Relaxed structures from a DFT study of interstitial F in a stack of orthorhombic Hf0.5Zr0.5O2 between W(001) electrodes

They can include metastable forms and reference structures, such as a clean host or a free molecule. Learned potentials proposed many of the starting structures, and made any amorphous part.

A periodic cell (FHf30O120W78Zr30), relaxed in r2SCAN:
259
Lattice="11.3919 0 0 0.3881 11.6729 0 0.2704 -0.4301 26.0584" pbc="T T T"
W 8.308 4.178 0.048
W 10.195 6.882 0.032
W 9.476 11.398 0.047
W 10.875 2.37 0.074
W 3.994 3.264 0.068
W 11.269 0.149 1.446
W 8.688 1.961 1.413
W 10.559 4.66 1.424
W 7.984 6.455 1.442
W 9.816 9.118 1.427
W 2.811 10.005 1.429
W 7.249 10.926 1.426
W 4.234 1.069 1.545
W 1.717 2.859 1.452
W 6.154 3.748 1.464
W 3.595 5.506 1.491
W 0.993 7.362 1.451
W 5.439 8.282 1.47
W 6.49 1.5 3.05
W 5.79 6.005 3.041
W 3.205 7.778 3.047
W 5.028 10.48 3.047
W 2.08 0.612 3.092
W 10.91 2.417 3.086
W 3.921 3.306 3.115
W 8.346 4.202 3.09
W 1.349 5.083 3.057
W 10.179 6.896 3.091
W 7.626 8.684 3.074
W 0.63 9.575 3.094
W 9.46 11.36 3.08
W 11.293 0.162 4.595
W 4.296 1.059 4.607
W 8.7 1.939 4.557
W 1.741 2.855 4.603
W 6.123 3.738 4.616
W 10.542 4.665 4.594
W 3.545 5.553 4.613
W 7.971 6.443 4.622
W 0.985 7.335 4.607
W 5.413 8.248 4.588
W 9.824 9.115 4.629
W 2.837 10.038 4.58
W 7.25 10.918 4.554
W 5.717 5.988 6.109
W 6.527 1.53 6.206
W 10.899 2.424 6.194
W 8.334 4.167 6.192
W 1.32 5.054 6.219
W 3.192 7.805 6.178
W 7.621 8.672 6.237
W 0.691 9.594 6.229
W 5.031 10.473 6.175
W 9.465 11.343 6.174
W 2.103 0.607 6.263
W 3.929 3.338 6.259
W 10.167 6.894 6.301
W 7.25 10.894 7.51
W 4.354 1.112 7.603
W 11.2 0.135 7.674
W 8.866 1.944 7.661
W 1.72 2.857 7.654
W 10.439 4.649 7.696
W 7.647 6.099 7.725
W 1.015 7.288 7.659
W 5.345 8.126 7.672
W 2.933 10.017 7.694
W 6.119 3.95 7.844
W 3.545 5.593 7.81
W 10.09 9.338 7.824
O 7.244 -0.147 9.327
O 9.967 1.023 9.278
O 2.012 6.251 9.271
O 4.65 6.969 9.257
O 4.42 0.896 9.612
O 0.956 2.483 9.637
F 8.155 7.625 9.608
O 11.019 4.833 9.736
O 3.124 10.322 9.663
Hf 2.366 0.716 9.756
O 5.92 3.368 9.779
O 9.728 9.71 9.793
Hf 1.757 4.364 10.221
Hf 9.088 5.838 10.168
Hf 7.72 9.68 10.223
Hf 6.304 1.416 10.265
Hf 10.372 2.828 10.262
Hf 4.245 8.768 10.341
Hf 5.481 5.29 10.394
Hf 0.873 7.51 10.534
Hf 11.035 11.15 10.515
O 3.535 4.637 11.27
O 5.984 9.166 11.286
O 1.105 -0.065 11.383
O 10.431 6.939 11.377
O 11.787 9.273 11.422
O 2.642 2.057 11.476
O 7.832 2.178 11.494
O 9.355 4.285 11.509
O 7.373 5.919 11.504
O 2.629 8.133 11.55
O 7.385 11.291 11.622
O 4.886 6.918 11.689
O 10.389 1.374 11.793
O 1.366 5.936 11.845
O 0.48 3.565 11.897
O 5.248 1.361 12.128
O 8.25 8.583 12.07
O 3.903 10.442 12.086
O 5.739 4.151 12.274
O 9.946 10.713 12.259
Zr 0.955 1.675 12.695
Zr 4.099 2.938 12.692
Zr 2.059 9.963 12.715
Zr 8.478 0.654 12.802
Zr 7.661 3.939 12.758
Zr 10.989 5.212 12.828
Zr 3.268 6.303 12.776
Zr 6.569 7.577 12.754
Zr 10.118 8.716 12.771
Zr 5.687 11.02 12.804
O 1.048 -0.051 13.962
O 2.597 2.109 14.026
O 9.453 4.482 14.03
O 3.41 4.612 13.979
O 10.396 6.962 13.957
O 0.541 9.117 14.027
O 5.909 9.258 13.973
O 7.065 -0.197 14.121
O 7.942 2.328 14.073
O 4.996 6.76 14.129
O 2.536 7.331 14.422
O 11.532 2.649 14.466
O 0.79 5.258 14.532
O 7.696 7.56 14.54
O 4.615 0.239 14.61
O 9.748 0.612 14.563
O 5.222 2.911 14.633
O 7.049 4.975 14.553
O 9.499 9.557 14.636
O 3.178 9.89 14.596
Hf 2.712 0.22 15.323
Hf 9.677 2.581 15.32
Hf 1.861 3.651 15.307
Hf 5.143 4.905 15.309
Hf 8.729 6.012 15.324
Hf 0.658 7.294 15.298
Hf 4.264 8.341 15.334
Hf 7.576 9.601 15.303
Hf 11.187 10.697 15.265
Hf 6.301 1.364 15.36
O 0.921 -0.264 16.548
O 3.369 4.417 16.546
O 10.302 6.745 16.471
O 5.792 9.086 16.545
O 2.461 1.911 16.554
O 7.847 2.092 16.601
O 9.365 4.263 16.563
O 11.824 8.927 16.636
O 7.311 11.245 16.591
O 4.901 6.585 16.654
O 10.311 1.656 17.046
O 0.696 3.657 17.029
O 1.346 6.321 17.041
O 8.22 8.642 17.047
O 10.056 10.697 16.994
O 5.183 1.348 17.11
O 5.823 4.004 17.109
O 7.641 6.017 17.125
O 3.117 8.341 17.066
O 3.727 10.98 17.105
Zr 8.613 0.522 17.834
Zr 10.993 5.193 17.764
Zr 10.071 8.707 17.833
Zr 0.797 1.59 17.864
Zr 4.103 2.889 17.882
Zr 7.691 3.971 17.883
Zr 3.192 6.343 17.894
Zr 6.52 7.557 17.875
Zr 2.035 9.873 17.909
Zr 5.617 11.003 17.851
O 10.416 6.974 18.963
O 7.04 -0.151 19.102
O 1.166 -0.046 19.126
O 2.562 2.2 19.108
O 9.524 4.463 19.126
O 3.537 4.666 19.107
O 5.943 9.343 19.119
O 7.986 2.316 19.19
O 5.076 6.871 19.279
O 0.556 9.166 19.363
O 9.447 9.8 19.443
O 9.805 0.61 19.5
O 0.854 5.264 19.525
O 4.652 0.323 19.619
O 11.509 2.621 19.569
O 7.839 7.675 19.573
O 3.338 9.838 19.617
O 5.278 2.91 19.682
O 7.062 4.967 19.673
O 2.636 7.312 19.659
Hf 0.662 7.219 20.24
Hf 8.833 6.086 20.32
Hf 7.597 9.68 20.256
Hf 6.432 1.349 20.432
Hf 9.651 2.563 20.419
Hf 1.786 3.647 20.359
Hf 5.139 5.008 20.379
Hf 2.822 0.06 20.452
Hf 4.343 8.366 20.626
Hf 11.116 10.757 20.575
O 10.406 6.699 21.435
O 2.531 1.826 21.648
O 3.281 4.431 21.65
O 7.55 11.194 21.602
O 9.454 4.322 21.726
O 6.178 8.926 21.72
O 1.463 11.207 21.691
O 7.937 2.203 21.781
O 10.292 1.028 21.872
O 4.85 6.516 21.896
O 10.401 9.556 21.923
O 0.556 3.421 22.025
O 5.782 3.889 22.024
O 7.673 6.26 22.021
O 1.318 6.424 21.988
O 5.251 1.19 22.117
O 4.101 10.776 22.094
O 3.101 8.275 22.273
Zr 4.151 2.786 22.569
Zr 7.599 4.302 22.724
Zr 0.78 1.342 22.755
Zr 11.175 5.309 22.78
Zr 3.052 6.285 23.047
Zr 6.02 10.962 22.979
Zr 6.408 7.412 23.345
Zr 8.879 1.215 23.507
Zr 2.846 9.872 23.62
Zr 10.193 8.916 23.918
O 6.95 0.644 24.027
O 1.508 5.037 23.994
O 8.046 8.457 23.967
O 0.92 9.211 24.014
O 1.939 0.292 24.093
O 6.585 5.427 24.129
O 10.367 6.63 24.104
O 5.192 9.369 24.111
O 9.774 10.993 24.096
O 10.85 1.883 24.206
O 8.503 3.25 24.202
O 3.807 3.376 24.344
W 6.431 0.804 25.902
W 1.756 4.989 25.907
W 5.167 10.199 25.92
W 2.435 0.071 26.025
W 5.985 5.798 25.958
W 3.615 7.109 25.973
W 7.851 8.252 26.028
W 0.949 9.175 26.032

A periodic cell (FHf30O120W78Zr30), relaxed in r2SCAN:
259
Lattice="11.3919 0 0 0.3881 11.6729 0 0.2704 -0.4301 26.0584" pbc="T T T"
W 10.193 6.909 0.029
W 9.473 11.43 0.047
W 10.864 2.392 0.077
W 3.952 3.299 0.09
W 8.288 4.218 0.053
W 8.677 1.992 1.423
W 10.545 4.686 1.431
W 9.804 9.149 1.434
W 2.799 10.022 1.432
W 7.237 10.947 1.42
W 11.265 0.173 1.453
W 4.228 1.098 1.53
W 1.702 2.888 1.456
W 6.139 3.782 1.452
W 3.586 5.534 1.508
W 7.98 6.491 1.453
W 0.985 7.387 1.465
W 5.428 8.3 1.496
W 5.018 10.496 3.046
W 2.071 0.629 3.095
W 6.481 1.54 3.051
W 10.893 2.439 3.088
W 3.907 3.335 3.126
W 8.335 4.239 3.101
W 1.331 5.11 3.063
W 5.779 6.034 3.073
W 10.17 6.924 3.093
W 3.197 7.799 3.057
W 7.612 8.716 3.084
W 0.632 9.598 3.099
W 9.457 11.395 3.071
W 7.246 10.97 4.521
W 11.284 0.18 4.602
W 4.281 1.085 4.593
W 8.696 1.997 4.578
W 1.715 2.881 4.593
W 6.122 3.79 4.592
W 10.505 4.689 4.608
W 3.541 5.573 4.634
W 7.964 6.492 4.638
W 0.982 7.355 4.624
W 5.407 8.255 4.638
W 9.833 9.156 4.632
W 2.834 10.053 4.594
W 6.521 1.596 6.202
W 10.896 2.448 6.193
W 1.285 5.066 6.202
W 5.753 5.973 6.189
W 3.178 7.805 6.184
W 7.635 8.793 6.233
W 0.679 9.605 6.238
W 5.043 10.476 6.163
W 9.456 11.39 6.164
W 2.079 0.615 6.266
W 3.907 3.361 6.26
W 8.27 4.241 6.262
W 10.146 6.904 6.277
W 7.231 11.059 7.472
W 4.338 1.117 7.568
W 11.147 0.099 7.683
W 8.924 1.965 7.683
W 1.683 2.872 7.661
W 6.062 3.825 7.73
W 10.345 4.655 7.737
W 0.939 7.252 7.679
W 2.997 10.092 7.689
W 3.446 5.624 7.823
W 7.891 6.81 7.814
W 5.401 7.889 7.822
W 10.083 9.177 7.874
O 9.882 0.971 9.326
O 1.895 6.108 9.275
O 4.397 6.907 9.296
F 2.079 8.581 9.299
O 7.057 11.091 9.377
O 4.409 1.152 9.572
O 0.841 2.432 9.628
O 3.444 10.515 9.628
Hf 2.385 0.796 9.741
O 6.104 3.424 9.717
O 10.943 4.779 9.747
O 9.634 9.752 9.773
Hf 7.687 9.199 9.93
Hf 6.355 1.335 10.216
Hf 9.099 5.955 10.205
Hf 10.241 2.816 10.317
Hf 1.723 4.248 10.279
Hf 5.475 5.285 10.348
Hf 4.207 8.815 10.392
Hf 11.021 11.104 10.534
Hf 0.944 7.429 10.611
O 3.562 4.645 11.233
O 6.024 9.182 11.262
O 1.143 -0.09 11.36
O 2.59 2.17 11.427
O 7.927 2.208 11.401
O 10.494 6.887 11.429
O 11.773 9.227 11.426
O 7.36 5.864 11.455
O 9.353 4.325 11.562
O 7.457 11.43 11.622
O 4.931 6.903 11.674
O 2.667 8.099 11.723
O 10.406 1.313 11.813
O 8.312 8.368 11.81
O 0.419 3.529 11.913
O 1.399 5.875 11.902
O 5.225 1.358 12.055
O 3.931 10.383 12.11
O 5.734 4.137 12.235
O 9.954 10.663 12.288
Zr 0.948 1.654 12.692
Zr 4.116 2.934 12.665
Zr 7.659 3.938 12.733
Zr 6.582 7.577 12.714
Zr 2.063 9.952 12.735
Zr 5.768 11.01 12.74
Zr 8.498 0.655 12.77
Zr 3.322 6.284 12.794
Zr 10.099 8.687 12.768
Zr 10.984 5.188 12.86
O 5.947 9.242 13.935
O 1.048 -0.069 13.962
O 2.609 2.077 13.996
O 7.933 2.306 14.036
O 3.419 4.582 13.977
O 10.398 6.937 13.978
O 0.548 9.077 14.025
O 7.079 -0.231 14.115
O 9.455 4.449 14.059
O 5.02 6.747 14.121
O 11.54 2.619 14.471
O 7.053 4.974 14.535
O 2.564 7.267 14.488
O 7.753 7.558 14.454
O 4.628 0.219 14.57
O 9.747 0.594 14.586
O 5.239 2.897 14.61
O 0.784 5.229 14.574
O 9.499 9.533 14.622
O 3.172 9.867 14.612
Hf 2.736 0.204 15.308
Hf 6.304 1.338 15.337
Hf 9.67 2.561 15.315
Hf 1.873 3.622 15.301
Hf 5.154 4.885 15.308
Hf 8.738 6.002 15.318
Hf 0.67 7.27 15.307
Hf 4.264 8.319 15.336
Hf 7.576 9.594 15.296
Hf 11.189 10.676 15.258
O 2.471 1.893 16.54
O 3.376 4.4 16.543
O 10.305 6.729 16.481
O 5.804 9.07 16.527
O 1.311 11.398 16.543
O 7.849 2.079 16.582
O 9.371 4.249 16.572
O 4.907 6.57 16.649
O 11.83 8.913 16.637
O 7.314 11.232 16.586
O 0.714 3.641 17.037
O 8.228 8.614 17.027
O 10.057 10.679 16.989
O 5.184 1.336 17.091
O 10.309 1.653 17.057
O 5.828 3.988 17.104
O 7.635 6.006 17.105
O 1.345 6.317 17.074
O 3.135 8.334 17.08
O 3.735 10.972 17.099
Zr 8.618 0.511 17.823
Zr 11.001 5.175 17.765
Zr 10.074 8.688 17.829
Zr 5.621 10.996 17.847
Zr 0.802 1.578 17.852
Zr 4.108 2.875 17.879
Zr 7.699 3.961 17.877
Zr 3.2 6.332 17.893
Zr 6.525 7.545 17.869
Zr 2.036 9.867 17.902
O 10.416 6.961 18.966
O 7.044 -0.162 19.095
O 1.163 -0.057 19.122
O 2.567 2.182 19.101
O 9.526 4.451 19.13
O 3.539 4.653 19.104
O 5.945 9.333 19.11
O 7.984 2.306 19.179
O 5.079 6.861 19.272
O 0.56 9.156 19.361
O 9.449 9.784 19.44
O 9.795 0.599 19.505
O 0.851 5.251 19.54
O 4.657 0.317 19.613
O 11.514 2.604 19.572
O 7.84 7.667 19.565
O 3.34 9.835 19.618
O 5.278 2.904 19.687
O 7.065 4.964 19.663
O 2.644 7.298 19.667
Hf 0.667 7.211 20.236
Hf 8.838 6.081 20.318
Hf 7.599 9.675 20.251
Hf 2.821 0.059 20.445
Hf 6.438 1.339 20.426
Hf 9.651 2.559 20.412
Hf 1.789 3.635 20.354
Hf 5.143 5.006 20.373
Hf 4.346 8.359 20.617
Hf 11.12 10.75 20.569
O 10.409 6.699 21.434
O 2.531 1.827 21.641
O 3.279 4.439 21.646
O 7.549 11.194 21.595
O 9.459 4.321 21.729
O 6.178 8.929 21.716
O 1.464 11.212 21.689
O 7.937 2.208 21.776
O 10.294 1.038 21.875
O 4.853 6.519 21.891
O 10.403 9.563 21.927
O 0.566 3.428 22.029
O 5.785 3.903 22.027
O 7.675 6.264 22.018
O 1.317 6.446 21.999
O 5.258 1.194 22.113
O 4.101 10.794 22.101
O 3.113 8.286 22.275
Zr 4.155 2.789 22.551
Zr 7.603 4.309 22.724
Zr 0.78 1.35 22.752
Zr 11.178 5.315 22.78
Zr 3.057 6.297 23.04
Zr 6.024 10.966 22.979
Zr 6.411 7.42 23.343
Zr 8.882 1.23 23.505
Zr 2.853 9.883 23.621
Zr 10.194 8.932 23.924
O 6.953 0.652 24.03
O 1.514 5.05 23.999
O 8.045 8.472 23.969
O 0.926 9.219 24.021
O 1.931 0.299 24.099
O 6.596 5.438 24.137
O 10.361 6.634 24.104
O 5.192 9.379 24.112
O 9.775 11.01 24.097
O 10.853 1.9 24.207
O 8.498 3.26 24.21
O 3.811 3.329 24.336
W 6.461 0.805 25.914
W 1.753 5.023 25.909
W 5.159 10.209 25.926
W 2.427 0.094 26.03
W 5.987 5.818 25.961
W 3.631 7.124 25.975
W 7.839 8.27 26.03
W 0.926 9.184 26.038

A periodic cell (FHf30O120W78Zr30), relaxed in r2SCAN:
259
Lattice="11.3919 0 0 0.3881 11.6729 0 0.2704 -0.4301 26.0584" pbc="T T T"
W 8.309 4.233 0.043
W 10.198 6.941 0.022
W 9.474 11.44 0.037
W 10.877 2.413 0.066
W 3.998 3.315 0.057
W 11.276 0.194 1.427
W 8.686 2.009 1.398
W 1.724 2.907 1.431
W 6.158 3.801 1.439
W 10.564 4.706 1.413
W 7.994 6.509 1.44
W 0.998 7.398 1.445
W 9.815 9.167 1.423
W 2.81 10.039 1.41
W 7.246 10.967 1.407
W 4.235 1.105 1.519
W 3.605 5.557 1.493
W 5.437 8.317 1.487
W 6.492 1.557 3.029
W 1.354 5.13 3.044
W 3.213 7.817 3.042
W 5.032 10.509 3.034
W 2.086 0.645 3.067
W 10.916 2.462 3.068
W 3.924 3.351 3.095
W 8.353 4.261 3.088
W 5.798 6.055 3.061
W 10.186 6.944 3.082
W 7.625 8.733 3.068
W 0.644 9.616 3.07
W 9.467 11.412 3.059
W 8.711 2.015 4.535
W 7.256 10.989 4.514
W 11.298 0.207 4.558
W 4.293 1.093 4.574
W 1.739 2.899 4.569
W 6.141 3.815 4.575
W 10.53 4.706 4.582
W 3.563 5.595 4.616
W 7.99 6.521 4.628
W 1.001 7.375 4.6
W 5.419 8.28 4.627
W 9.846 9.186 4.619
W 2.845 10.072 4.568
W 2.105 0.633 6.222
W 6.522 1.603 6.16
W 10.922 2.454 6.182
W 3.938 3.366 6.213
W 8.31 4.261 6.248
W 1.315 5.088 6.187
W 5.782 5.998 6.176
W 3.197 7.833 6.184
W 7.65 8.82 6.213
W 0.686 9.627 6.184
W 5.036 10.486 6.169
W 9.486 11.437 6.167
W 10.177 6.925 6.259
W 7.224 11.063 7.462
W 11.25 0.143 7.585
W 4.37 1.125 7.564
W 8.783 2.09 7.551
W 1.763 2.916 7.613
W 6.002 3.854 7.731
W 10.447 4.704 7.688
W 1.022 7.366 7.661
W 2.934 10.018 7.674
W 3.491 5.601 7.813
W 7.926 6.852 7.808
W 5.419 7.906 7.813
W 10.132 9.125 7.867
O 1.932 6.276 9.24
O 4.452 6.872 9.28
O 10.627 0.85 9.35
O 7.096 11.105 9.375
O 4.408 1.048 9.582
F 8.37 1.753 9.593
O 1.1 2.544 9.575
Hf 2.411 0.731 9.747
O 6.098 3.389 9.725
O 11.022 4.825 9.724
O 3.203 10.361 9.653
O 9.637 9.784 9.759
Hf 7.702 9.204 9.933
Hf 10.439 2.774 10.172
Hf 1.75 4.415 10.191
Hf 9.073 5.81 10.172
Hf 6.343 1.308 10.317
Hf 5.452 5.238 10.37
Hf 4.224 8.768 10.38
Hf 0.831 7.477 10.555
Hf 10.975 11.04 10.685
O 3.526 4.602 11.239
O 6.027 9.159 11.248
O 1.101 -0.147 11.388
O 10.413 6.824 11.395
O 2.611 1.965 11.517
O 9.328 4.146 11.469
O 7.358 5.832 11.485
O 2.595 8.105 11.535
O 11.711 9.185 11.495
O 4.887 6.906 11.669
O 7.461 11.382 11.662
O 10.294 1.342 11.796
O 7.561 2.19 11.783
O 0.472 3.502 11.825
O 1.364 5.899 11.848
O 8.29 8.397 11.832
O 5.132 1.274 12.07
O 3.933 10.31 12.105
O 5.669 4.155 12.278
O 9.941 10.659 12.386
Zr 0.924 1.623 12.696
Zr 4.082 2.886 12.694
Zr 6.569 7.561 12.703
Zr 7.624 3.933 12.777
Zr 10.979 5.113 12.819
Zr 3.276 6.263 12.772
Zr 10.038 8.639 12.832
Zr 2.073 9.904 12.758
Zr 5.754 10.985 12.765
Zr 8.465 0.674 12.871
O 1.052 -0.089 13.97
O 2.568 2.081 14.037
O 9.428 4.486 14.022
O 3.392 4.581 13.973
O 10.422 6.91 13.96
O 5.933 9.214 13.952
O 5 6.729 14.113
O 0.533 9.072 14.053
O 7.962 2.323 14.195
O 7.445 11.437 14.162
O 11.502 2.656 14.417
O 2.54 7.31 14.395
O 7.767 7.547 14.423
O 0.794 5.223 14.519
O 4.618 0.207 14.595
O 9.761 0.585 14.624
O 5.22 2.872 14.612
O 7.031 4.967 14.592
O 3.175 9.861 14.615
O 9.485 9.506 14.674
Hf 2.729 0.197 15.324
Hf 1.851 3.624 15.303
Hf 5.129 4.873 15.3
Hf 8.722 5.993 15.32
Hf 0.66 7.258 15.289
Hf 4.269 8.302 15.327
Hf 7.554 9.581 15.323
Hf 11.191 10.658 15.276
Hf 6.301 1.341 15.385
Hf 9.685 2.555 15.362
O 3.359 4.385 16.542
O 10.3 6.717 16.468
O 5.792 9.046 16.536
O 2.454 1.884 16.561
O 9.349 4.244 16.568
O 4.892 6.555 16.643
O 7.3 11.21 16.619
O 1.307 11.379 16.555
O 7.833 2.054 16.669
O 11.825 8.89 16.65
O 0.669 3.624 17.01
O 1.348 6.283 17.032
O 8.216 8.592 17.032
O 10.056 10.667 17.004
O 5.163 1.322 17.113
O 10.307 1.63 17.086
O 5.814 3.974 17.102
O 7.631 5.996 17.125
O 3.115 8.314 17.054
O 3.726 10.954 17.11
Zr 10.987 5.17 17.76
Zr 10.066 8.683 17.829
Zr 8.615 0.486 17.863
Zr 0.8 1.561 17.873
Zr 4.096 2.869 17.884
Zr 7.68 3.942 17.892
Zr 3.187 6.32 17.888
Zr 6.52 7.527 17.883
Zr 2.034 9.847 17.91
Zr 5.605 10.986 17.873
O 10.416 6.953 18.959
O 7.03 -0.161 19.12
O 1.164 -0.071 19.13
O 2.561 2.177 19.117
O 9.522 4.446 19.126
O 3.531 4.646 19.105
O 5.946 9.322 19.12
O 7.987 2.304 19.22
O 5.071 6.849 19.276
O 0.552 9.149 19.372
O 9.437 9.79 19.431
O 9.802 0.593 19.525
O 0.856 5.246 19.514
O 4.65 0.315 19.631
O 11.513 2.604 19.576
O 2.635 7.303 19.646
O 7.84 7.662 19.573
O 3.344 9.828 19.62
O 5.282 2.9 19.675
O 7.06 4.957 19.678
Hf 0.666 7.2 20.231
Hf 8.837 6.074 20.317
Hf 7.597 9.67 20.264
Hf 6.433 1.344 20.445
Hf 9.655 2.558 20.428
Hf 1.788 3.636 20.36
Hf 5.133 4.991 20.378
Hf 2.817 0.052 20.458
Hf 4.346 8.35 20.623
Hf 11.119 10.741 20.576
O 10.411 6.693 21.428
O 3.285 4.423 21.646
O 7.542 11.189 21.608
O 2.535 1.824 21.657
O 9.456 4.321 21.725
O 6.171 8.917 21.717
O 1.457 11.208 21.691
O 7.937 2.207 21.797
O 10.294 1.038 21.884
O 4.852 6.506 21.892
O 10.381 9.555 21.921
O 0.562 3.427 22.027
O 5.779 3.879 22.024
O 7.68 6.262 22.021
O 1.327 6.415 21.979
O 5.248 1.196 22.129
O 4.1 10.781 22.103
O 3.107 8.272 22.273
Zr 4.148 2.791 22.589
Zr 7.597 4.305 22.719
Zr 0.781 1.346 22.753
Zr 11.175 5.314 22.781
Zr 3.057 6.281 23.05
Zr 6.021 10.973 22.989
Zr 6.412 7.416 23.336
Zr 8.89 1.24 23.513
Zr 2.863 9.867 23.627
Zr 10.193 8.932 23.923
O 6.961 0.664 24.023
O 1.503 5.055 23.998
O 8.043 8.48 23.96
O 0.927 9.223 24.009
O 1.945 0.296 24.086
O 6.584 5.429 24.127
O 10.369 6.651 24.093
O 5.194 9.378 24.116
O 9.783 11.015 24.09
O 10.863 1.914 24.201
O 8.52 3.281 24.202
O 3.818 3.47 24.342
W 6.445 0.844 25.892
W 1.775 5.019 25.905
W 5.18 10.221 25.922
W 2.433 0.115 26.017
W 6.002 5.834 25.951
W 3.641 7.144 25.964
W 7.84 8.276 26.013
W 0.931 9.198 26.025
